Relaxed point defects in SiC (R3m)

Each is one defect in a periodic cell, named by the atoms that it adds and removes. Nearby atoms may have rearranged, and its site needn't be the most stable one. Unless it was free, the lattice is the bulk crystal's, which may come from another functional.

Mg in place of one Si atom (C152MgSi151, atomic moments summing to 1.1 μB), relaxed in r2SCAN:
304
Lattice="-10.7767 -7.9996 0 1.5395 -13.3327 0 -3.0791 -1.7777 20.1373" pbc="T T T"
C -7.696 -18.665 1.861
C -9.238 -15.999 1.861
C -6.16 -15.998 1.867
C -3.076 -15.999 1.865
C -7.697 -13.333 1.861
C -4.616 -13.335 1.862
C -1.536 -13.334 1.861
C -9.233 -10.666 1.861
C -6.156 -10.67 1.861
C -3.076 -10.67 1.861
C 0.002 -10.667 1.86
C -10.772 -7.998 1.861
C -7.694 -8 1.86
C -4.616 -8.006 1.867
C -1.538 -8.001 1.861
C -6.157 -5.335 1.865
C -3.076 -5.335 1.865
C 0.001 -5.333 1.861
C -1.533 -2.665 1.867
Si -9.236 -17.777 2.493
Si -6.158 -17.778 2.495
Si -7.701 -15.11 2.495
Si -4.617 -15.111 2.496
Si -1.535 -15.11 2.496
Si -9.236 -12.444 2.494
Si -6.156 -12.447 2.494
Si -3.076 -12.447 2.494
Si 0.004 -12.444 2.494
Si -10.77 -9.775 2.496
Si -7.693 -9.778 2.493
Si -4.616 -9.784 2.495
Si -1.538 -9.78 2.493
Si -9.233 -7.11 2.494
Si -6.156 -7.114 2.495
Si -3.077 -7.114 2.495
Si 0 -7.111 2.494
Si -4.617 -4.446 2.494
Si -1.536 -4.444 2.496
C -9.237 -17.777 4.385
C -6.158 -17.777 4.387
C -7.699 -15.111 4.387
C -4.618 -15.112 4.387
C -1.537 -15.111 4.387
C -9.237 -12.444 4.386
C -6.157 -12.447 4.386
C -3.077 -12.447 4.387
C 0.002 -12.445 4.386
C -10.773 -9.776 4.387
C -7.695 -9.778 4.385
C -4.617 -9.781 4.386
C -1.539 -9.779 4.386
C -9.235 -7.111 4.386
C -6.156 -7.113 4.387
C -3.078 -7.113 4.386
C -0.001 -7.111 4.386
C -4.618 -4.445 4.385
C -1.538 -4.444 4.387
Si -7.698 -18.666 5.013
Si -9.239 -16 5.012
Si -6.159 -16 5.012
Si -3.078 -16 5.011
Si -10.776 -13.333 5.013
Si -7.698 -13.333 5.012
Si -4.618 -13.334 5.013
Si -1.537 -13.333 5.013
Si -9.235 -10.666 5.012
Si -6.157 -10.668 5.012
Si -3.078 -10.669 5.013
Si 0.001 -10.667 5.013
Si -10.774 -7.998 5.013
Si -7.696 -8.001 5.013
Si -4.618 -8.003 5.012
Si -1.539 -8.002 5.012
Si -6.158 -5.334 5.011
Si -3.078 -5.334 5.01
Si -1.536 -2.666 5.012
C -7.696 -18.666 6.899
C -9.238 -15.999 6.898
C -6.159 -15.999 6.898
C -3.078 -16 6.897
C -10.777 -13.333 6.899
C -7.698 -13.335 6.898
C -4.617 -13.334 6.899
C -1.538 -13.333 6.9
C -9.236 -10.666 6.898
C -6.157 -10.668 6.898
C -3.079 -10.668 6.899
C 0 -10.667 6.899
C -10.774 -7.998 6.899
C -7.696 -7.999 6.899
C -4.618 -8.002 6.897
C -1.541 -8 6.898
C -6.157 -5.333 6.897
C -3.079 -5.333 6.896
C -1.536 -2.665 6.898
Si -9.236 -19.553 7.528
Si -10.778 -16.888 7.525
Si -7.699 -16.888 7.526
Si -4.619 -16.888 7.523
Si -9.238 -14.222 7.527
Si -6.158 -14.222 7.526
Si -3.078 -14.222 7.527
Si 0.003 -14.22 7.527
Si -10.774 -11.554 7.527
Si -7.697 -11.557 7.524
Si -4.618 -11.556 7.527
Si -1.538 -11.555 7.528
Si -9.235 -8.888 7.528
Si -6.158 -8.89 7.525
Si -3.079 -8.89 7.527
Si -7.697 -6.222 7.528
Si -4.618 -6.223 7.522
Si -1.54 -6.222 7.525
Si -3.076 -3.554 7.521
C -9.235 -19.553 9.414
C -10.781 -16.885 9.408
C -7.698 -16.887 9.412
C -4.619 -16.887 9.409
C -9.237 -14.223 9.414
C -6.157 -14.224 9.413
C -3.077 -14.222 9.414
C 0.003 -14.22 9.414
C -10.775 -11.554 9.414
C -7.696 -11.562 9.408
C -4.617 -11.556 9.415
C -1.539 -11.555 9.415
C -9.235 -8.887 9.414
C -6.157 -8.89 9.411
C -3.08 -8.888 9.414
C -7.696 -6.221 9.415
C -4.618 -6.223 9.409
C -1.542 -6.22 9.412
C -3.073 -3.551 9.407
Si -10.773 -20.441 10.043
Si -9.242 -17.772 10.036
Si -6.159 -17.776 10.041
Si -10.779 -15.109 10.039
Si -7.697 -15.111 10.042
Si -4.617 -15.111 10.04
Si -1.535 -15.108 10.04
Si -9.236 -12.445 10.04
Si -6.156 -12.447 10.04
Si -3.077 -12.444 10.042
Si -10.773 -9.776 10.042
Si -7.696 -9.784 10.034
Si -4.619 -9.778 10.042
Si -1.541 -9.777 10.04
Si -9.234 -7.108 10.048
Si -6.158 -7.113 10.039
Si -3.079 -7.111 10.04
Si -4.613 -4.441 10.021
Si -1.537 -4.443 10.039
C -10.773 -20.441 11.93
C -9.251 -17.766 11.91
C -6.157 -17.775 11.928
C -10.782 -15.106 11.926
C -7.696 -15.111 11.929
C -4.615 -15.112 11.929
C -1.534 -15.106 11.928
C -6.154 -12.45 11.927
C -9.235 -12.448 11.927
C -3.077 -12.444 11.93
C -10.773 -9.776 11.93
C -7.694 -9.796 11.91
C -4.619 -9.777 11.93
C -1.544 -9.775 11.927
C -9.232 -7.108 11.935
C -6.157 -7.112 11.927
C -3.08 -7.11 11.929
C -4.599 -4.433 11.905
C -1.537 -4.44 11.926
Si -6.148 -5.328 12.522
Si -3.073 -5.333 12.55
Si -10.78 -18.661 12.554
Si -7.713 -18.652 12.565
Si -9.242 -15.994 12.554
Si -6.156 -15.999 12.557
Si -3.073 -15.994 12.55
Si -10.776 -13.331 12.554
Si -7.695 -13.334 12.556
Si -4.614 -13.335 12.556
Si -1.534 -13.328 12.556
Si -12.311 -10.662 12.555
Si -9.234 -10.67 12.555
Si -6.156 -10.674 12.556
Si -3.08 -10.666 12.557
Si -10.769 -7.995 12.56
Si -7.694 -8.017 12.559
Si -4.619 -8 12.557
Si -1.541 -7.999 12.555
C -10.801 -18.661 14.443
C -7.84 -18.562 14.394
C -9.255 -15.968 14.442
C -6.16 -15.993 14.446
C -3.058 -15.981 14.439
C -10.778 -13.326 14.442
C -7.696 -13.334 14.443
C -4.61 -13.341 14.445
C -1.532 -13.329 14.444
C -12.311 -10.661 14.444
C -9.244 -10.685 14.443
C -6.137 -10.701 14.444
C -3.081 -10.668 14.445
C -7.677 -8.178 14.394
C -10.769 -7.993 14.446
C -4.615 -8.008 14.447
C -1.543 -7.998 14.443
C -3.054 -5.328 14.438
C -5.954 -5.219 14.366
Si -9.243 -19.533 15.065
Si -10.78 -16.883 15.073
Si -7.723 -16.876 15.064
Si -4.612 -16.855 15.081
Si -12.305 -14.224 15.076
Si -9.241 -14.212 15.074
Si -6.158 -14.22 15.076
Si -3.069 -14.212 15.077
Si -10.778 -11.557 15.075
Si -7.694 -11.559 15.073
Si -4.61 -11.569 15.076
Si -1.544 -11.552 15.076
Si -12.306 -8.881 15.075
Si -9.226 -8.899 15.07
Si -6.157 -8.921 15.068
Si -3.077 -8.893 15.076
Mg -7.712 -6.223 15.07
Si -4.586 -6.237 15.081
Si -3.07 -3.552 15.075
C -9.24 -19.55 16.969
C -10.775 -16.886 16.97
C -7.701 -16.88 16.969
C -4.612 -16.882 16.972
C -12.311 -14.223 16.97
C -9.235 -14.216 16.97
C -6.155 -14.224 16.971
C -3.072 -14.22 16.971
C -10.777 -11.555 16.97
C -7.694 -11.557 16.969
C -4.613 -11.561 16.971
C -1.539 -11.555 16.971
C -12.309 -8.886 16.97
C -9.235 -8.893 16.97
C -6.151 -8.9 16.97
C -3.078 -8.889 16.971
C -4.608 -6.224 16.972
C -3.075 -3.555 16.969
C -7.692 -6.223 17.219
Si -10.778 -18.663 17.594
Si -7.726 -18.646 17.61
Si -12.314 -16.001 17.595
Si -9.239 -15.994 17.594
Si -6.16 -15.999 17.597
Si -3.07 -15.995 17.598
Si -10.774 -13.331 17.596
Si -7.694 -13.333 17.594
Si -4.615 -13.336 17.595
Si -1.533 -13.332 17.595
Si -12.312 -10.663 17.594
Si -9.235 -10.67 17.593
Si -6.153 -10.674 17.596
Si -3.077 -10.667 17.595
Si -10.771 -7.996 17.593
Si -7.691 -8.035 17.611
Si -4.617 -8.006 17.597
Si -6.124 -5.317 17.614
Si -3.069 -5.332 17.596
C -12.312 -21.33 19.483
C -10.778 -18.663 19.484
C -7.703 -18.66 19.508
C -12.316 -15.998 19.483
C -9.238 -15.997 19.484
C -6.155 -16.001 19.485
C -3.072 -15.997 19.486
C -10.774 -13.333 19.483
C -7.695 -13.336 19.483
C -4.614 -13.335 19.483
C -12.311 -10.665 19.482
C -9.235 -10.671 19.483
C -6.155 -10.672 19.485
C -3.078 -10.666 19.483
C -10.773 -7.998 19.484
C -7.694 -8.012 19.507
C -4.617 -8 19.485
C -6.145 -5.328 19.507
C -3.072 -5.332 19.484
Si -10.774 -20.442 20.111
Si -12.317 -17.776 20.111
Si -9.247 -17.77 20.12
Si -6.155 -17.775 20.118
Si -10.777 -15.11 20.112
Si -7.696 -15.112 20.112
Si -4.615 -15.111 20.112
Si -12.311 -12.442 20.112
Si -9.234 -12.447 20.111
Si -6.155 -12.449 20.111
Si -3.076 -12.444 20.111
Si -13.849 -9.775 20.111
Si -10.772 -9.777 20.11
Si -7.695 -9.792 20.119
Si -4.618 -9.78 20.111
Si -9.237 -7.113 20.116
Si -6.153 -7.114 20.118
Si -3.077 -7.111 20.111
Si -4.604 -4.438 20.12

Mg in place of one Si atom (C152MgSi151, charge -1, atomic moments summing to 0.6 μB), relaxed in r2SCAN:
304
Lattice="-10.7767 -7.9996 0 1.5395 -13.3327 0 -3.0791 -1.7777 20.1373" pbc="T T T"
C -7.695 -18.663 1.861
C -9.239 -15.997 1.861
C -6.163 -15.995 1.871
C -3.076 -15.997 1.871
C -7.698 -13.331 1.862
C -4.616 -13.335 1.863
C -1.534 -13.334 1.863
C -9.231 -10.665 1.863
C -6.155 -10.67 1.862
C -3.076 -10.672 1.862
C 0.003 -10.667 1.86
C -10.769 -7.996 1.863
C -7.692 -7.999 1.861
C -4.616 -8.009 1.871
C -1.539 -8.002 1.862
C -6.157 -5.334 1.869
C -3.075 -5.334 1.871
C 0.001 -5.331 1.862
C -1.527 -2.661 1.874
Si -9.235 -17.775 2.491
Si -6.156 -17.775 2.495
Si -7.701 -15.109 2.495
Si -4.618 -15.113 2.496
Si -1.535 -15.111 2.497
Si -9.237 -12.443 2.493
Si -6.156 -12.447 2.493
Si -3.076 -12.449 2.494
Si 0.005 -12.444 2.492
Si -10.768 -9.774 2.497
Si -7.692 -9.776 2.493
Si -4.616 -9.784 2.496
Si -1.539 -9.78 2.491
Si -9.23 -7.108 2.493
Si -6.153 -7.112 2.495
Si -3.079 -7.113 2.495
Si -0.002 -7.11 2.492
Si -4.617 -4.445 2.494
Si -1.538 -4.442 2.497
C -9.237 -17.777 4.384
C -6.158 -17.776 4.388
C -7.701 -15.11 4.387
C -4.619 -15.112 4.39
C -1.536 -15.11 4.39
C -9.238 -12.444 4.387
C -6.157 -12.447 4.387
C -3.077 -12.448 4.388
C 0.003 -12.445 4.386
C -10.771 -9.775 4.389
C -7.695 -9.778 4.386
C -4.617 -9.783 4.388
C -1.54 -9.78 4.385
C -9.234 -7.11 4.386
C -6.156 -7.112 4.388
C -3.079 -7.114 4.388
C -0.002 -7.111 4.385
C -4.618 -4.445 4.388
C -1.538 -4.444 4.39
Si -7.697 -18.665 5.011
Si -9.24 -15.999 5.011
Si -6.16 -15.999 5.011
Si -3.077 -16 5.011
Si -10.777 -13.333 5.013
Si -7.698 -13.334 5.012
Si -4.618 -13.335 5.013
Si -1.536 -13.333 5.014
Si -9.234 -10.666 5.013
Si -6.157 -10.67 5.013
Si -3.078 -10.67 5.013
Si 0.001 -10.667 5.011
Si -10.772 -7.998 5.013
Si -7.695 -8 5.012
Si -4.618 -8.004 5.012
Si -1.541 -8.002 5.011
Si -6.158 -5.333 5.011
Si -3.078 -5.334 5.011
Si -1.535 -2.665 5.013
C -7.696 -18.667 6.897
C -9.238 -16 6.896
C -6.158 -16 6.897
C -3.077 -16 6.898
C -10.777 -13.334 6.899
C -7.698 -13.337 6.897
C -4.617 -13.334 6.9
C -1.538 -13.334 6.901
C -9.236 -10.668 6.898
C -6.157 -10.669 6.898
C -3.079 -10.668 6.9
C -0.001 -10.667 6.897
C -10.775 -7.999 6.898
C -7.696 -8 6.898
C -4.619 -8.002 6.898
C -1.542 -8 6.896
C -6.157 -5.334 6.897
C -3.078 -5.334 6.897
C -1.536 -2.666 6.899
Si -9.236 -19.554 7.526
Si -10.779 -16.888 7.522
Si -7.698 -16.889 7.525
Si -4.618 -16.888 7.524
Si -9.238 -14.224 7.527
Si -6.157 -14.224 7.527
Si -3.077 -14.223 7.529
Si 0.003 -14.221 7.529
Si -10.774 -11.556 7.528
Si -7.697 -11.56 7.524
Si -4.618 -11.557 7.529
Si -1.538 -11.556 7.529
Si -9.235 -8.889 7.527
Si -6.158 -8.891 7.527
Si -3.079 -8.89 7.528
Si -7.696 -6.222 7.528
Si -4.618 -6.224 7.524
Si -1.54 -6.223 7.527
Si -3.076 -3.555 7.523
C -9.236 -19.554 9.409
C -10.783 -16.885 9.403
C -7.698 -16.888 9.408
C -4.617 -16.889 9.408
C -9.237 -14.225 9.413
C -6.156 -14.226 9.413
C -3.078 -14.223 9.415
C 0.002 -14.221 9.415
C -10.775 -11.555 9.414
C -7.696 -11.565 9.404
C -4.617 -11.557 9.416
C -1.539 -11.556 9.415
C -9.236 -8.89 9.41
C -6.158 -8.892 9.41
C -3.08 -8.889 9.414
C -7.696 -6.223 9.412
C -4.617 -6.225 9.409
C -1.541 -6.222 9.413
C -3.073 -3.552 9.408
Si -10.772 -20.441 10.044
Si -9.244 -17.773 10.032
Si -6.159 -17.778 10.041
Si -10.778 -15.111 10.04
Si -7.697 -15.114 10.043
Si -4.617 -15.113 10.043
Si -1.535 -15.109 10.043
Si -9.235 -12.447 10.041
Si -6.157 -12.448 10.041
Si -3.077 -12.445 10.045
Si -10.772 -9.776 10.044
Si -7.697 -9.788 10.033
Si -4.619 -9.778 10.044
Si -1.54 -9.777 10.042
Si -9.235 -7.111 10.047
Si -6.158 -7.115 10.041
Si -3.079 -7.111 10.043
Si -4.613 -4.443 10.025
Si -1.537 -4.444 10.042
C -10.774 -20.441 11.929
C -9.253 -17.766 11.899
C -6.159 -17.777 11.923
C -10.781 -15.108 11.926
C -7.696 -15.113 11.929
C -4.616 -15.115 11.93
C -1.535 -15.107 11.929
C -9.235 -12.45 11.926
C -6.154 -12.453 11.927
C -3.077 -12.445 11.931
C -10.773 -9.776 11.929
C -7.695 -9.8 11.9
C -4.619 -9.779 11.93
C -1.544 -9.777 11.927
C -9.234 -7.11 11.927
C -6.158 -7.117 11.924
C -3.079 -7.112 11.93
C -4.6 -4.436 11.905
C -1.536 -4.441 11.928
Si -6.152 -5.333 12.522
Si -10.776 -18.66 12.556
Si -7.719 -18.654 12.563
Si -9.241 -15.999 12.556
Si -6.157 -16.005 12.561
Si -3.073 -15.997 12.554
Si -10.775 -13.332 12.557
Si -7.695 -13.337 12.558
Si -4.615 -13.338 12.559
Si -1.533 -13.328 12.559
Si -12.31 -10.662 12.558
Si -9.232 -10.671 12.556
Si -6.159 -10.675 12.557
Si -3.08 -10.667 12.56
Si -10.767 -7.994 12.562
Si -7.698 -8.026 12.564
Si -4.621 -8 12.561
Si -1.539 -8 12.558
Si -3.073 -5.334 12.554
C -10.799 -18.662 14.444
C -7.834 -18.566 14.374
C -9.252 -15.969 14.443
C -6.158 -15.996 14.447
C -3.058 -15.982 14.442
C -10.778 -13.327 14.444
C -7.695 -13.336 14.443
C -4.61 -13.342 14.447
C -1.531 -13.328 14.445
C -12.311 -10.661 14.445
C -9.244 -10.687 14.443
C -6.138 -10.7 14.444
C -3.082 -10.669 14.446
C -7.678 -8.171 14.374
C -10.768 -7.994 14.444
C -4.616 -8.007 14.448
C -1.543 -7.999 14.445
C -3.056 -5.329 14.442
C -5.946 -5.214 14.358
Si -9.228 -19.529 15.062
Si -10.776 -16.884 15.073
Si -7.72 -16.891 15.063
Si -4.612 -16.859 15.091
Si -12.305 -14.224 15.078
Si -9.24 -14.214 15.076
Si -6.157 -14.223 15.078
Si -3.068 -14.212 15.081
Si -10.775 -11.556 15.076
Si -7.694 -11.559 15.073
Si -4.613 -11.568 15.078
Si -1.541 -11.55 15.078
Si -12.302 -8.879 15.077
Si -9.212 -8.893 15.063
Si -6.171 -8.912 15.065
Si -3.08 -8.892 15.078
Mg -7.718 -6.235 15.091
Si -4.59 -6.237 15.09
Si -3.069 -3.552 15.079
C -9.228 -19.546 16.968
C -10.773 -16.884 16.969
C -7.695 -16.885 16.969
C -4.609 -16.885 16.979
C -12.31 -14.221 16.972
C -9.234 -14.217 16.971
C -6.153 -14.223 16.972
C -3.07 -14.22 16.974
C -10.772 -11.552 16.971
C -7.692 -11.556 16.97
C -4.612 -11.559 16.974
C -1.535 -11.553 16.973
C -12.306 -8.883 16.971
C -9.225 -8.885 16.968
C -6.154 -8.893 16.97
C -3.076 -8.888 16.972
C -4.611 -6.221 16.978
C -3.072 -3.554 16.972
C -7.679 -6.214 17.155
Si -10.764 -18.664 17.592
Si -7.673 -18.669 17.611
Si -12.313 -16 17.594
Si -9.23 -16 17.592
Si -6.158 -16.005 17.595
Si -3.072 -15.999 17.601
Si -10.771 -13.329 17.595
Si -7.692 -13.332 17.594
Si -4.614 -13.335 17.596
Si -1.529 -13.33 17.594
Si -12.309 -10.66 17.594
Si -9.229 -10.657 17.591
Si -6.155 -10.664 17.594
Si -3.075 -10.666 17.595
Si -10.76 -7.99 17.587
Si -7.687 -7.98 17.612
Si -4.622 -8.002 17.595
Si -6.165 -5.339 17.625
Si -3.075 -5.332 17.598
C -12.309 -21.329 19.485
C -10.776 -18.661 19.485
C -7.708 -18.655 19.511
C -12.315 -15.996 19.484
C -9.237 -15.996 19.485
C -6.153 -16.001 19.488
C -3.068 -15.996 19.49
C -10.772 -13.332 19.485
C -7.694 -13.336 19.484
C -4.613 -13.335 19.486
C -12.307 -10.663 19.484
C -9.232 -10.669 19.484
C -6.155 -10.672 19.487
C -3.077 -10.665 19.485
C -10.77 -7.996 19.483
C -7.692 -8.016 19.512
C -4.617 -7.999 19.487
C -6.133 -5.321 19.518
C -3.07 -5.329 19.488
Si -10.768 -20.439 20.108
Si -12.315 -17.775 20.108
Si -9.238 -17.774 20.12
Si -6.154 -17.78 20.118
Si -10.775 -15.11 20.11
Si -7.694 -15.115 20.11
Si -4.614 -15.114 20.11
Si -12.31 -12.441 20.111
Si -9.232 -12.444 20.109
Si -6.155 -12.448 20.11
Si -3.075 -12.444 20.109
Si -13.846 -9.774 20.111
Si -10.767 -9.773 20.108
Si -7.694 -9.782 20.12
Si -4.619 -9.777 20.109
Si -9.23 -7.107 20.115
Si -6.157 -7.109 20.119
Si -3.079 -7.109 20.11
Si -4.608 -4.44 20.125

Co in place of one Si atom (C72CoSi71, charge -1, atomic moments summing to 1.7 μB), loosely relaxed in r2SCAN:
144
Lattice="-4.6186 -7.9996 0 4.6186 -7.9996 0 1.5395 0.8888 20.1373" pbc="T T T"
C 1.53 -13.338 1.867
C -0.009 -10.669 1.865
C 3.07 -10.669 1.864
C -1.553 -8 1.867
C 1.531 -8.001 1.864
C 4.611 -8.001 1.865
C -0.009 -5.335 1.86
C 3.07 -5.335 1.86
C 1.53 -2.668 1.86
Si -0.013 -12.447 2.492
Si -1.553 -9.78 2.49
Si 1.526 -9.78 2.491
Si -3.094 -7.113 2.496
Si -0.014 -7.113 2.49
Si 3.067 -7.113 2.491
Si -1.553 -4.447 2.491
Si 1.527 -4.446 2.488
Si -0.014 -1.78 2.491
C -0.02 -12.446 4.386
C -1.559 -9.779 4.385
C 1.52 -9.779 4.386
C -3.098 -7.113 4.389
C -0.019 -7.113 4.384
C 3.06 -7.112 4.386
C -1.559 -4.446 4.386
C 1.521 -4.446 4.383
C -0.019 -1.78 4.386
Si 1.524 -13.334 5.011
Si -0.015 -10.667 5.011
Si 3.064 -10.668 5.011
Si -1.554 -8.002 5.011
Si 1.525 -8.001 5.011
Si 4.604 -8.002 5.012
Si -0.014 -5.334 5.009
Si 3.064 -5.334 5.011
Si 1.525 -2.668 5.01
C 1.528 -13.332 6.895
C -0.011 -10.666 6.897
C 3.069 -10.666 6.897
C -1.549 -8.001 6.895
C 1.529 -8 6.897
C 4.608 -8 6.898
C -0.009 -5.333 6.893
C 3.068 -5.333 6.896
C 1.53 -2.667 6.895
Si -0.006 -14.22 7.527
Si -1.546 -11.555 7.529
Si 1.533 -11.554 7.529
Si -3.084 -8.889 7.527
Si -0.006 -8.889 7.53
Si 3.073 -8.888 7.53
Si -1.545 -6.222 7.521
Si 1.533 -6.221 7.527
Si -0.005 -3.556 7.527
C -0.002 -14.218 9.409
C -1.541 -11.554 9.413
C 1.537 -11.552 9.411
C -3.078 -8.888 9.408
C 0 -8.888 9.412
C 3.078 -8.887 9.412
C -1.54 -6.22 9.397
C 1.538 -6.22 9.409
C 0 -3.555 9.408
Si 0.003 -12.441 10.048
Si -1.535 -9.776 10.048
Si -3.073 -7.107 10.035
Si -0.001 -7.107 10.04
Si 3.081 -7.107 10.045
Si -1.537 -4.445 10.039
Si 1.541 -4.444 10.047
Si 0.005 -1.778 10.042
Si 1.544 -9.775 10.052
C 0.006 -12.439 11.93
C -1.531 -9.776 11.93
C 1.551 -9.77 11.932
C -3.067 -7.103 11.909
C -0.001 -7.104 11.913
C 3.084 -7.105 11.92
C -1.534 -4.447 11.914
C 1.544 -4.443 11.929
C 0.012 -1.778 11.916
Si 4.629 -7.998 12.543
Si 1.552 -13.33 12.554
Si 0.019 -10.659 12.566
Si 3.099 -10.662 12.565
Si -1.529 -7.994 12.557
Si 1.55 -7.988 12.576
Si 0.006 -5.332 12.564
Si 3.089 -5.333 12.562
Si 1.55 -2.664 12.562
C 1.551 -13.334 14.441
C 0.02 -10.657 14.449
C 3.134 -10.722 14.42
C -1.533 -7.998 14.442
C 4.669 -7.991 14.392
C 1.503 -7.936 14.421
C 0.011 -5.33 14.447
C 3.085 -5.326 14.445
C 1.559 -2.674 14.444
Si 1.57 -11.536 15.084
Si 0.032 -8.869 15.076
Co 3.089 -8.89 15.069
Si -1.521 -6.222 15.072
Si 1.542 -6.228 15.072
Si 4.612 -6.232 15.076
Si 0.015 -3.561 15.075
Si 3.102 -3.552 15.075
Si 1.544 -0.897 15.071
C 1.556 -11.558 16.976
C 0.014 -8.885 16.973
C -1.526 -6.223 16.97
C 1.551 -6.223 16.973
C 4.629 -6.23 16.969
C 0.015 -3.561 16.974
C 3.097 -3.556 16.971
C 1.55 -0.89 16.968
C 3.078 -8.901 17.054
Si 1.545 -13.337 17.587
Si 0.014 -10.663 17.59
Si 3.092 -10.656 17.598
Si -1.532 -8.003 17.587
Si 1.56 -8.007 17.598
Si 4.606 -8.018 17.589
Si 0.012 -5.335 17.592
Si 3.085 -5.339 17.588
Si 1.545 -2.668 17.588
C 1.542 -13.336 19.483
C 0.004 -10.668 19.484
C 3.082 -10.681 19.501
C -1.539 -8.001 19.483
C 1.532 -7.995 19.503
C 4.626 -8 19.494
C 0.001 -5.336 19.487
C 3.083 -5.335 19.483
C 1.543 -2.668 19.483
Si 1.541 -9.778 20.108
Si 4.614 -9.78 20.107
Si -0.005 -7.112 20.113
Si 3.076 -7.115 20.107
Si -1.542 -4.45 20.113
Si 1.538 -4.447 20.104
Si 4.618 -4.447 20.105
Si 3.077 -1.779 20.104
Si 1.538 0.887 20.109

Co in place of one Si atom (C72CoSi71, charge +1), relaxed in r2SCAN:
144
Lattice="-4.6186 -7.9996 0 4.6186 -7.9996 0 1.5395 0.8888 20.1373" pbc="T T T"
C 1.532 -13.334 1.861
C -0.008 -10.667 1.86
C 3.072 -10.667 1.859
C -1.547 -8 1.861
C 1.532 -8 1.859
C 4.612 -8 1.861
C -0.007 -5.334 1.859
C 3.072 -5.334 1.86
C 1.532 -2.667 1.86
Si -0.011 -12.446 2.486
Si -1.551 -9.778 2.486
Si 1.528 -9.778 2.484
Si -3.09 -7.112 2.489
Si -0.012 -7.111 2.486
Si 3.068 -7.112 2.486
Si -1.55 -4.446 2.486
Si 1.528 -4.445 2.487
Si -0.011 -1.779 2.486
C -0.018 -12.448 4.384
C -1.559 -9.778 4.384
C 1.521 -9.779 4.382
C -3.097 -7.113 4.394
C -0.018 -7.112 4.384
C 3.063 -7.112 4.383
C -1.557 -4.447 4.383
C 1.521 -4.446 4.384
C -0.017 -1.78 4.383
Si 1.527 -13.331 5.003
Si -0.016 -10.669 4.993
Si 3.066 -10.668 4.994
Si -1.549 -8.002 5.004
Si 1.526 -7.999 4.994
Si 4.602 -8.004 5.002
Si -0.014 -5.334 5.003
Si 3.064 -5.335 5.003
Si 1.525 -2.669 5.003
C 1.531 -13.334 6.906
C -0.016 -10.67 6.887
C 3.069 -10.669 6.891
C -1.549 -8.001 6.908
C 1.528 -7.999 6.89
C 4.609 -8.002 6.904
C -0.012 -5.335 6.898
C 3.067 -5.335 6.898
C 1.528 -2.669 6.898
Si -0.011 -14.22 7.519
Si -1.55 -11.559 7.518
Si 1.528 -11.54 7.5
Si -3.085 -8.895 7.523
Si 0.008 -8.902 7.501
Si 3.06 -8.896 7.496
Si -1.543 -6.222 7.527
Si 1.531 -6.221 7.517
Si -0.007 -3.558 7.518
C 0.002 -14.223 9.412
C -1.555 -11.561 9.411
C 1.529 -11.554 9.412
C -3.079 -8.887 9.413
C 0 -8.897 9.412
C 3.08 -8.885 9.412
C -1.545 -6.225 9.414
C 1.53 -6.22 9.411
C -0.006 -3.559 9.412
Co 1.551 -9.776 10.044
Si 1.532 -4.447 10.045
Si -0.032 -12.433 10.064
Si -1.543 -9.804 10.059
Si -3.074 -7.112 10.052
Si 0.005 -7.101 10.053
Si 3.056 -7.087 10.066
Si -1.526 -4.449 10.055
Si 0.012 -1.802 10.062
C -0.005 -12.448 11.935
C -1.544 -9.78 11.933
C 1.541 -9.778 11.923
C -3.079 -7.112 11.932
C -0.003 -7.109 11.93
C 3.08 -7.106 11.936
C -1.539 -4.45 11.93
C 1.538 -4.446 11.93
C 0.005 -1.779 11.934
Si 1.542 -13.336 12.566
Si -0.016 -10.678 12.555
Si 3.105 -10.682 12.554
Si -1.538 -8 12.566
Si 1.541 -7.976 12.554
Si 4.624 -7.999 12.566
Si 0.004 -5.334 12.568
Si 3.079 -5.332 12.573
Si 1.543 -2.671 12.571
C 1.545 -13.334 14.443
C 0.009 -10.665 14.439
C 3.081 -10.666 14.438
C -1.535 -8.001 14.443
C 1.544 -8.005 14.439
C 4.625 -8 14.444
C 0.004 -5.335 14.444
C 3.085 -5.333 14.448
C 1.546 -2.667 14.446
Si 1.548 -11.558 15.079
Si 0.007 -8.888 15.079
Si 3.09 -8.888 15.078
Si -1.532 -6.223 15.083
Si 1.548 -6.22 15.081
Si 4.628 -6.223 15.084
Si 0.012 -3.558 15.08
Si 3.087 -3.557 15.082
Si 1.548 -0.889 15.083
C 1.554 -11.555 16.966
C 0.015 -8.889 16.966
C 3.093 -8.889 16.966
C -1.525 -6.222 16.969
C 1.554 -6.224 16.967
C 4.634 -6.222 16.97
C 0.013 -3.555 16.967
C 3.095 -3.555 16.968
C 1.554 -0.889 16.97
Si 1.55 -13.333 17.598
Si 0.011 -10.666 17.597
Si 3.088 -10.667 17.597
Si -1.53 -8 17.598
Si 1.549 -8.001 17.597
Si 4.628 -8 17.598
Si 0.009 -5.334 17.597
Si 3.089 -5.334 17.597
Si 1.549 -2.667 17.597
C 1.545 -13.333 19.482
C 0.005 -10.666 19.482
C 3.083 -10.667 19.481
C -1.534 -8 19.482
C 1.544 -8 19.481
C 4.624 -8 19.482
C 0.005 -5.334 19.482
C 3.084 -5.333 19.482
C 1.545 -2.667 19.482
Si 0.001 -12.444 20.109
Si -1.539 -9.778 20.109
Si 1.54 -9.778 20.109
Si -3.078 -7.111 20.109
Si 0 -7.111 20.109
Si 3.079 -7.112 20.108
Si -1.539 -4.445 20.109
Si 1.54 -4.445 20.108
Si 0 -1.779 20.108
